Computed properties of Sr2Cu2AlGaN2 (P21/m)

This crystal was built from SrCuGaN (P4/nmm; itself a constructed crystal) by making a 2 + 2 superlattice of Ga and Al (100) planes (on the ordered crystal's own axes).

The geometry is from r2SCAN (our DFT code, 500 eV cutoff) under symmetry constraints. Values from the hybrid HSE06 (our DFT code), the machine-learned potential PET-MAD-S 1.6 and the hybrid HSE12s (our DFT code) follow a separate relaxation.

Computing times, on virtual CPUs of a shared AMD EPYC server
Method | k-points | One run
r2SCAN (our DFT code) | 9×4×3 | 2.2 min on 1 CPU
r2SCAN (VASP) | 9×4×3 | not given
mBEEF (VASP) | 9×4×3 | not given
HSE06 (our DFT code) | 9×4×3 | 86 s on 8 CPUs
HSE12s (our DFT code) | 9×4×3 | 1.8 min on 8 CPUs
PET-MAD-S 1.6 | n/a | under 1 s on 1 CPU
One run is the wall time to compute the 16-atom cell from scratch, at fixed geometry with those k-points, plus any analysis of its bands, orbitals and charges, which differs between methods.

HSE06 tends to make a metal's bands too wide and its moments too large, so a GGA is often nearer to measurement. HSE12s tends to make a metal's bands too wide and its moments too large, so a GGA is often nearer to measurement. HSE12s is a refit of the screened hybrid HSE06, with more exact exchange of half the range. The density of states is a broadened average over interpolated bands, and can be 20% or more from the value at the Fermi level itself.

data_Sr2Cu2AlGaN2
_symmetry_space_group_name_H-M 'P21/m'
_symmetry_Int_Tables_number 11
_cell_length_a 7.541
_cell_length_b 3.77
_cell_length_c 9.664
_cell_angle_alpha 90
_cell_angle_beta 90.07
_cell_angle_gamma 90
loop_
_atom_site_label
_atom_site_fract_x
_atom_site_fract_y
_atom_site_fract_z
N1 0.3757 0.25 0.6449
N2 0.1251 0.75 0.36
Cu1 0.1254 0.25 0
Cu2 0.6259 0.25 0.0003
Al1 0.3746 0.25 0.8293
Ga1 0.1236 0.75 0.1707
Sr1 0.3748 0.25 0.3719
Sr2 0.8748 0.25 0.3712

Property | r2SCAN | HSE06 | PET-MAD-S 1.6 | HSE12s
Formation energy (eV/atom) | −0.551 | −0.432 | −0.573 | n/a
Volume per atom (Å³) | 17.17 | 17.40 | 17.22 | 17.43
Bulk modulus (GPa) | n/a | n/a | 81 | n/a
Density of states within 0.4 eV of E_F (states/eV per atom) | 0.27 | 0.22 | n/a | 0.23

It has no band gap in r2SCAN. It has none in HSE06 or HSE12s either.

At 0 K, PET-MAD-S 1.6 finds no imaginary vibration in a supercell of 32 atoms.